Relaxed crystal structures

Sr2LaNbO6 (Pc), relaxed in r2SCAN:
{"group": "Pn", "cell": {"a": 5.816, "b": 6.12, "c": 8.414, "beta": 89.8}, "sites": [["Sr", "2a", 0.986, 0.8007, 0.248], ["La", "2a", 0.0144, 0.696, 0.7605], ["Sr", "2a", 0.0007, 0.2452, 0.0014], ["Nb", "2a", 0.5013, 0.7516, 0.0001], ["O", "2a", 0.1294, 0.1914, 0.2776], ["O", "2a", 0.8964, 0.3116, 0.7195], ["O", "2a", 0.6513, 0.0343, 0.071], ["O", "2a", 0.324, 0.491, 0.923], ["O", "2a", 0.2187, 0.9215, 0.9408], ["O", "2a", 0.7822, 0.5807, 0.0402]]}
